Relaxed surfaces of SbPIn2 (I-42d)

Miller indices refer to the conventional cell with roughly a = 6.2 Å, c = 12.4 Å. A slab's termination, or an adsorbate's site, needn't be the most stable one. Unless it was free, the lattice is the bulk crystal's, which may come from another functional.

A (110) slab (12 In, 6 P and 6 Sb atoms), relaxed in r2SCAN+rVV10:
24
Lattice="7.5656 0 0 -2.4706 7.1509 0 0 0 25.6085" pbc="T T F"
Sb 2.651 3.468 6.932
P -2.43 7.148 7.141
In 2.927 6.124 7.746
In 0.211 2.413 7.877
In -1.362 6.2 9.266
In 3.757 2.897 9.492
P 6.24 3.639 9.495
Sb 3.683 0.083 9.621
In 0.007 2.862 11.586
P 2.467 3.637 11.618
Sb 7.497 0.038 11.668
In 2.408 6.19 11.955
In 3.643 2.614 13.653
Sb 6.262 3.614 13.941
P 3.702 0.061 13.99
In -1.228 6.437 14.023
Sb 2.448 3.658 15.988
P 7.475 0.063 16.114
In 2.522 6.472 16.116
In -0.127 2.624 16.342
In -1.024 5.989 17.732
In 4.163 2.548 17.862
P -1.195 3.572 18.468
Sb 1.416 7.044 18.676

A (102) slab (20 In, 10 P and 10 Sb atoms), relaxed in r2SCAN+rVV10:
40
Lattice="6.2086 0 0 0 17.4943 0 0 0 23.3789" pbc="T T F"
Sb 0.029 13.044 6.894
Sb 0.123 17.479 6.915
P 0.141 4.441 7.23
P 0.037 8.753 7.197
In 5.046 2.349 7.699
In 5.15 6.567 7.809
In 4.822 15.301 7.79
In 4.925 10.778 7.897
In 1.564 13.078 9.294
In 1.391 8.884 9.373
Sb 2.957 2.164 9.516
Sb 2.962 6.569 9.521
P 2.956 10.917 9.498
P 2.953 15.256 9.497
In 1.391 17.313 9.463
In 1.222 4.376 9.561
In 4.532 15.395 11.54
Sb 6.119 13.068 11.597
P 6.103 17.45 11.595
In 4.751 2.154 11.689
In 4.306 10.901 11.689
P 6.103 4.351 11.784
In 4.532 6.406 11.839
Sb 6.119 8.734 11.782
In 1.222 17.425 13.818
Sb 2.957 2.143 13.863
In 1.391 4.488 13.915
P 2.953 6.545 13.882
P 2.956 10.885 13.881
Sb 2.962 15.233 13.858
In 1.391 12.917 14.006
In 1.564 8.723 14.085
In 4.925 11.023 15.482
In 4.822 6.5 15.589
In 5.15 15.234 15.57
In 5.046 1.958 15.68
P 0.141 17.36 16.149
P 0.037 13.048 16.182
Sb 0.123 4.322 16.464
Sb 0.029 8.757 16.485

A (101) slab (24 In, 12 P and 12 Sb atoms), relaxed in r2SCAN+rVV10 with the first 22 atoms held:
48
Lattice="6.2086 0 0 0 13.7988 0 0 0 30.9741" pbc="T T F"
In 1.552 6.273 11.837
In 4.656 13.173 11.837
Sb 3.104 4.106 12.715
Sb 0 11.005 12.715
In 1.345 2.032 13.408
In 4.449 8.931 13.408
Sb 0 6.857 14.101
Sb 3.104 13.757 14.101
In 4.656 4.69 14.979
In 1.552 11.589 14.979
P 0 2.709 15.487
P 3.104 9.609 15.487
In 4.864 0.635 16.18
In 1.759 7.535 16.18
P 3.104 5.46 16.873
P 0 12.36 16.873
In 1.552 3.48 17.381
In 4.656 10.379 17.381
Sb 3.104 1.312 18.259
Sb 0 8.212 18.259
In 4.449 6.138 18.952
In 1.345 13.037 18.952
Sb 5.668 0.654 7.289
In 0.741 3.99 7.487
Sb 0.158 9.606 8.2
Sb 3.613 2.455 8.264
In 4.918 12.011 8.447
In 1.563 0.722 9.363
In 5.052 7.685 9.767
P 0.094 5.473 9.86
P 2.971 12.416 9.999
In 1.668 10.271 10.548
In 4.86 3.426 10.628
P 3.1 8.257 11.302
P 0.032 1.374 11.353
Sb 3.102 10.901 19.577
Sb 0.001 4.074 19.69
In 1.584 8.722 20.547
In 4.603 1.944 20.559
P 6.076 13.715 20.978
P 3.261 6.82 21.175
In 2.178 4.526 21.406
In 4.827 11.587 21.693
In 1.908 0.353 22.432
P 3.208 2.54 22.634
P 0.566 10.044 22.552
In 4.441 8.578 23.43
Sb 2.429 11.573 23.586

A (211) slab (16 In, 8 P and 8 Sb atoms), relaxed in r2SCAN+rVV10 with the first 13 atoms held:
32
Lattice="7.5656 0 0 -0.0769 11.59 0 0 0 24.9266" pbc="T T F"
In 1.169 0.051 10.398
Sb 2.471 6.618 10.556
In 7.423 7.611 10.804
P 1.235 2.478 11.233
In 6.358 3.25 11.391
P 7.489 9.927 11.91
In 5.045 10.588 12.339
Sb 6.253 5.787 12.587
In 3.64 6.669 13.107
Sb 5.018 1.646 13.265
In 2.405 2.639 13.513
P 3.706 9.096 13.942
In 1.263 9.868 14.099
Sb 1.116 3.37 7.083
Sb 0.434 0.613 7.59
In 6.624 4.938 8.185
P 6.607 7.472 8.316
In 5.501 1.035 8.615
In 4.349 8.056 9.132
P 4.909 3.394 9.231
In 2.406 3.958 9.54
Sb 3.755 10.717 9.796
P 2.401 5.012 14.603
Sb 1.224 0.81 15.242
In 7.489 5.757 15.153
In 6.292 1.808 15.893
In 5.296 9.652 15.91
Sb 0.179 8.348 16.246
In 3.953 4.126 16.42
P 6.405 4.189 16.841
In 3.244 1.44 17.027
P 5.238 0.027 17.473
